Relaxed structures from a DFT study of F on O's site next to interstitial H in SiO2 (P3221)

They can include metastable forms and reference structures, such as a clean host or a free molecule. Learned potentials proposed many of the starting structures, and made any amorphous part.

A periodic cell (FHO95Si48, charge +2), relaxed in r2SCAN:
145
Lattice="-12.2978 4.2601 0 -2.4596 -12.7802 0 7.3787 4.2601 10.8319" pbc="T T T"
Si -6.104 -10.514 0.048
Si -8.558 -6.206 0.008
Si -8.561 2.264 0.015
O -4.68 -1.739 0.597
O -7.102 2.517 0.639
O -4.649 -10.284 0.715
O -7.126 -5.97 0.706
O -2.249 -5.995 0.673
O -9.572 -1.76 0.696
O -11.98 2.477 0.668
Si -13.557 -5.21 0.921
O -12.033 -5.631 0.979
O -12.049 -2.575 1.02
O -2.235 -2.45 0.984
O -4.672 -6.792 1.128
O -9.628 -6.679 1.126
O -7.111 -2.528 1.134
O -9.539 1.7 1.178
O -4.654 1.748 1.181
O -2.18 -10.691 1.397
Si -1.155 -6.525 1.703
Si -3.669 -2.248 1.735
Si -6.107 -6.522 1.825
Si -8.545 -2.29 1.828
Si -10.977 1.95 1.85
Si -6.121 1.993 1.812
Si -3.714 -10.717 1.944
Si -10.98 -6.439 1.943
O -1.646 -8.169 2.139
O -11.582 -7.857 2.41
O -6.623 -7.919 2.442
O 0.713 -3.687 2.44
O -4.124 -3.643 2.399
O -6.645 0.601 2.423
O -9.07 -3.679 2.463
O -1.62 0.615 2.509
O -3.535 -1.135 2.888
O -1.02 -5.595 2.995
O -5.957 -5.429 3.006
O -8.463 -1.195 3.011
O 1.387 -1.174 2.991
O -6.052 3.107 2.978
O -3.72 -9.578 3.104
O -10.806 -5.485 3.232
Si -7.564 -8.533 3.607
Si -2.596 -8.548 3.592
Si -0.167 -4.343 3.631
Si -5.042 -4.243 3.598
Si -7.545 -0.015 3.615
Si -2.616 -0.041 3.625
Si -9.972 4.249 3.614
Si -9.882 -4.258 3.734
O -3.263 -7.188 4.059
O -8.491 -7.368 4.23
O -1.166 -3.238 4.245
O -5.981 -3.096 4.231
O -3.539 1.124 4.238
O -8.497 1.118 4.252
O 1.407 1.125 4.302
O -10.816 -3.112 4.376
O -1.552 -9.13 4.646
O -8.996 3.642 4.744
O 0.788 -4.89 4.801
O -4.08 -4.82 4.771
O -1.725 -0.724 4.776
O -6.575 -0.593 4.772
O -4.166 3.627 4.767
O -8.883 -4.821 4.866
Si -3.49 -6.199 5.344
Si -8.464 -6.277 5.421
Si -1.196 -2.107 5.415
Si -6.042 -1.977 5.397
Si -8.525 2.247 5.408
Si -3.612 2.251 5.399
Si 1.378 2.287 5.419
Si 1.362 -6.221 5.502
O -6.976 -6.139 6.014
O 0.279 -1.855 6.012
O -4.581 -1.749 6.033
O -7.058 2.456 6.047
O -2.142 2.517 6.008
O -2.068 -5.96 6.052
O 2.818 2.557 6.097
O -9.5 -1.612 6.157
O -4.501 -6.886 6.408
O -2.174 -2.595 6.608
O -7.036 -2.467 6.583
O 2.762 -2.478 6.579
O -4.587 1.731 6.578
O 0.334 1.893 6.57
O -7.016 6.024 6.595
O 0.368 -6.732 6.676
Si -5.94 -6.681 7.114
Si 1.292 -2.268 7.204
Si -3.62 -2.242 7.232
Si -6.049 1.974 7.206
Si 3.82 1.977 7.226
Si -1.145 2.052 7.191
Si -1.122 -6.488 7.256
Si -8.463 -2.174 7.252
O -9.036 -3.583 7.836
O -1.609 0.637 7.806
O -4.014 4.729 7.777
O -1.681 -7.877 7.853
O -4.243 -3.555 7.942
O 0.798 -3.64 7.893
O -6.561 0.602 7.89
O 3.253 0.613 7.854
O -5.865 -5.596 8.312
O 1.329 -1.11 8.335
O -1.103 -5.381 8.429
O -3.508 -1.1 8.358
O -5.986 3.101 8.372
O -1.135 3.168 8.361
O 3.965 -5.448 8.532
O 3.947 3.053 8.46
Si 2.306 -8.46 8.946
Si -5.097 -4.377 9.005
Si -2.553 0.039 8.97
Si 2.253 0.032 8.991
Si -4.997 4.224 8.952
Si -0.188 4.301 9.007
Si -0.152 -4.236 9.054
Si -7.508 0.084 9.078
O -5.908 5.442 9.544
F -6.289 -3.475 9.606
O 3.786 -3.032 9.607
O -3.486 1.211 9.575
O 1.32 1.202 9.59
O -1.12 5.466 9.626
O -1.077 -3.094 9.708
O 1.421 -7.425 9.755
H 4.355 -8.541 10.007
O 5.978 3.721 10.08
O 0.795 -4.89 10.195
O -1.649 -0.562 10.164
O 3.154 -0.561 10.206
O -4.138 3.673 10.206
O 0.711 3.679 10.195
O -4.222 -4.859 10.258
O -6.579 -0.323 10.358
Si 3.671 -1.955 10.808
Si 6.303 2.162 10.798
Si -3.587 2.269 10.777
Si 1.235 2.278 10.794

A periodic cell (FHO95Si48), relaxed in r2SCAN:
145
Lattice="-12.2978 4.2601 0 -2.4596 -12.7802 0 7.3787 4.2601 10.8319" pbc="T T T"
Si -6.064 -10.539 0.005
Si -8.478 -6.324 0.007
Si -8.546 2.223 -0.001
Si -3.612 -6.227 0.051
O -12.018 -5.998 0.595
O -4.594 -1.755 0.64
O -11.99 2.433 0.572
O -7.086 2.464 0.64
O -4.605 -10.316 0.651
O -7.038 -6.119 0.688
O -2.169 -5.944 0.715
F -9.34 -1.517 0.762
O -9.551 -6.73 1.141
O -7.031 -2.569 1.144
O -2.152 -11.024 1.199
O -4.576 -6.736 1.242
O -12.018 -2.455 1.176
O -2.146 -2.504 1.177
O -9.543 1.719 1.168
O -4.616 1.746 1.165
Si -3.617 -10.795 1.833
Si -11.019 -6.505 1.762
Si -8.451 -2.265 1.833
Si -3.607 -2.262 1.816
Si -11.014 1.975 1.777
Si -6.075 1.987 1.806
Si -6.041 -6.538 1.878
Si -1.172 -6.499 1.867
O -9.132 -3.633 2.321
O -11.537 -7.897 2.39
O -1.707 -7.905 2.442
O -6.52 -7.929 2.534
O -4.146 -3.64 2.455
O 0.747 -3.638 2.465
O -6.588 0.608 2.47
O -1.685 0.611 2.488
O -10.972 -5.393 2.934
O 1.322 -1.118 2.897
O -6.005 3.129 2.947
O -3.565 -9.67 2.992
O -6.021 -5.381 3.012
O -3.551 -1.151 2.989
O -1.091 -5.424 3.063
O -8.333 -1.269 3.085
Si -10.024 -4.237 3.534
Si -10.021 4.265 3.546
Si -7.533 -8.533 3.638
Si -2.627 -8.519 3.618
Si -5.067 -4.238 3.642
Si -2.628 -0.004 3.646
Si -0.157 -4.249 3.652
Si -7.493 -0.019 3.652
O -8.472 -7.363 4.229
O -10.94 -3.083 4.186
O -8.543 1.074 4.203
O 1.372 1.162 4.208
O -3.559 -7.371 4.256
O -5.972 -3.074 4.3
O -1.104 -3.113 4.291
O -3.58 1.128 4.291
O -9.06 -4.844 4.683
O -9.097 3.608 4.698
O -1.67 -9.121 4.772
O -4.116 -4.861 4.791
O 0.796 -4.852 4.811
O -6.541 -0.553 4.844
O -1.696 -0.615 4.816
O -4.199 3.616 4.838
Si -8.574 2.227 5.336
Si -3.611 -6.256 5.424
Si 1.307 -6.267 5.392
Si -8.531 -6.21 5.361
Si 1.316 2.265 5.388
Si -6.043 -1.957 5.472
Si -1.157 -1.992 5.454
Si -3.647 2.239 5.466
O -7.07 2.433 5.874
O -7.067 -5.943 5.988
O -9.524 -1.801 6.023
O 2.774 2.491 6.035
O -2.154 -6.041 6.077
O 0.316 -1.751 6.064
O -4.589 -1.726 6.128
O -2.178 2.49 6.08
O 0.311 -6.809 6.544
O 0.312 1.755 6.54
O -7.054 6.081 6.548
O -4.633 -6.756 6.57
O -7.061 -2.452 6.628
O -2.134 -2.494 6.64
O 2.777 -2.495 6.561
O -4.644 1.749 6.648
Si -6.163 2.015 7.14
Si -1.134 -6.563 7.216
Si -6.103 -6.484 7.17
Si -8.546 -2.251 7.224
Si 1.323 -2.26 7.221
Si -1.136 1.979 7.206
Si 3.782 2.008 7.203
Si -3.59 -2.243 7.288
O -1.62 0.565 7.805
O 3.287 0.611 7.843
O -6.725 0.659 7.815
O -4.226 4.927 7.779
O -1.659 -7.942 7.865
O -9.043 -3.642 7.871
O -4.13 -3.627 7.909
O 0.799 -3.641 7.866
O -6.212 3.258 8.172
O -1.031 -5.454 8.382
O -6.025 -5.392 8.355
O 3.733 -5.368 8.369
O 1.411 -1.145 8.385
O -1.056 3.075 8.387
O 3.835 3.117 8.377
O -3.498 -1.132 8.463
Si -5.214 4.306 8.89
Si 2.307 -8.519 9.026
Si -5.085 -4.278 9.038
Si -0.116 -4.297 9.026
Si -7.601 0.013 9.014
Si -2.46 -0.034 9.044
Si 2.345 0.007 9.013
Si -0.145 4.234 9.03
O 1.411 1.172 9.623
O -6.103 5.446 9.601
O 1.358 -7.382 9.658
O -6.047 -3.166 9.691
O -1.085 -3.207 9.701
O 3.823 -3.098 9.73
O -1.091 5.381 9.651
O -3.189 1.146 9.83
H -5.605 1.415 9.753
O -4.324 3.535 10.001
O -6.667 -0.678 10.138
O -1.461 -0.681 10.119
O -4.161 -4.915 10.198
O 0.831 -4.885 10.195
O 3.243 -0.596 10.215
O 0.777 3.64 10.22
O 5.685 3.664 10.216
Si -4.438 1.963 10.398
Si -6.11 -2.021 10.823
Si 1.334 2.252 10.819
Si 6.2 2.256 10.812

A periodic cell (FHO95Si48, charge -2), relaxed in r2SCAN:
145
Lattice="-12.2978 4.2601 0 -2.4596 -12.7802 0 7.3787 4.2601 10.8319" pbc="T T T"
Si -8.666 -6.259 0.007
Si -6.094 -1.986 0.001
Si -6.02 -10.447 0.09
Si -13.881 -6.606 0.07
O -9.554 -1.811 0.605
O -7.03 2.524 0.619
F -13.583 -8.177 0.704
O -7.233 -6.058 0.731
O -2.215 -6.016 0.678
O -4.652 -1.721 0.662
O -12.061 2.221 0.681
O -4.653 -10.054 0.783
O -12.432 -6.032 0.915
O -9.796 -6.696 1.047
O -4.709 -6.753 1.108
O -2.238 -2.643 1.113
O -12.027 -2.528 1.092
O -7.097 -2.523 1.15
O -9.5 1.905 1.135
O -4.608 1.77 1.203
Si -3.373 -10.641 1.693
Si -11.234 -6.512 1.805
Si -6.139 -6.539 1.813
Si -1.158 -6.519 1.79
Si -8.563 -2.293 1.784
Si -3.63 -2.247 1.801
Si -10.953 2.001 1.817
Si -6.071 2.013 1.811
O -1.572 0.696 2.291
O -9.085 -3.667 2.438
O -6.63 0.628 2.432
O -6.614 -7.92 2.493
O -1.671 -7.841 2.524
O -4.216 -3.587 2.474
O -11.276 0.561 2.503
O -11.44 -7.941 2.562
O -1.001 -5.348 2.898
O -8.487 -1.159 2.932
O -3.425 -1.1 2.91
O -10.965 -5.424 3.005
O -6.026 -5.418 2.976
O 1.359 -1.178 3.022
O -6.037 3.114 3.001
O -3.527 -9.667 3.068
Si -2.459 0.085 3.466
Si -10.024 -4.289 3.606
Si -5.114 -4.261 3.626
Si -0.041 -4.254 3.581
Si -7.559 -0.014 3.586
Si -9.988 4.231 3.648
Si -7.548 -8.536 3.655
Si -2.6 -8.515 3.656
O -0.959 -3.049 4.136
O -10.942 -3.121 4.244
O -8.511 1.107 4.243
O -3.441 1.166 4.173
O -8.451 -7.379 4.322
O -3.543 -7.37 4.312
O -6.08 -3.155 4.285
O 1.39 1.135 4.296
O -1.524 -0.536 4.647
O -6.618 -0.634 4.743
O -1.618 -9.094 4.815
O -9.058 -4.869 4.772
O -4.131 -4.861 4.758
O 0.766 -4.896 4.826
O -9.087 3.592 4.845
O -4.165 3.61 4.815
Si -1.064 -1.932 5.3
Si 1.308 -6.288 5.431
Si -3.601 -6.224 5.439
Si -6.095 -2.003 5.423
Si -8.544 2.199 5.437
Si -3.584 2.216 5.381
Si 1.342 2.285 5.425
Si -8.511 -6.223 5.451
O -9.523 -1.812 6.042
O -4.612 -1.758 5.991
O 0.361 -1.738 6.034
O -2.127 -5.987 6.053
O -7.05 -5.95 6.078
O -7.065 2.378 6.05
O -2.154 2.514 6.067
O 2.803 2.516 6.071
O -2.118 -2.444 6.402
O -4.594 1.626 6.502
O 0.313 -6.786 6.605
O -4.593 -6.688 6.622
O 2.77 -2.572 6.612
O -7.072 -2.471 6.609
O 0.338 1.815 6.605
O -7.037 6.086 6.644
Si -3.558 -2.276 7.108
Si -1.15 -6.514 7.227
Si 1.315 -2.26 7.229
Si -6.031 1.89 7.203
Si -1.135 2.027 7.218
Si -6.045 -6.406 7.27
Si -8.53 -2.237 7.257
Si 3.791 2.065 7.265
O -3.98 -3.716 7.681
O -1.623 0.63 7.84
O -1.697 -7.892 7.863
O -9.037 -3.633 7.889
O 0.739 -3.608 7.893
O -6.532 0.564 7.945
O 3.281 0.672 7.903
O -4.105 4.979 7.895
O 3.76 -5.302 8.322
O -3.451 -1.165 8.272
O -5.906 3.093 8.273
O -1.084 -5.408 8.396
O -5.957 -5.273 8.405
O 1.403 -1.111 8.363
O -1.107 3.14 8.391
O 3.814 3.205 8.406
Si -4.939 -4.107 8.959
Si -2.592 -0.008 8.965
Si 2.323 0.031 9.032
Si -5.046 4.249 8.979
Si -0.172 4.284 9.035
Si 2.36 -8.489 9.092
Si -0.182 -4.248 9.06
Si -7.526 -0.039 9.111
O -5.608 -2.774 9.443
O 3.832 -3.048 9.606
O -3.551 1.132 9.586
O -6.073 5.301 9.628
O -1.144 -3.113 9.674
O 1.366 1.17 9.656
O -1.096 5.423 9.684
O 1.476 -7.333 9.776
O -3.966 -4.809 10.059
O -4.118 3.623 10.145
H 4.512 -7.083 10.202
O 0.736 -4.856 10.229
O -1.666 -0.587 10.152
O 3.219 -0.584 10.221
O 5.687 3.517 10.201
O 0.756 3.656 10.199
O -6.758 -0.672 10.327
Si 3.729 -2.002 10.818
Si 6.182 2.128 10.825
Si -3.631 2.223 10.775
Si -1.115 6.612 10.79
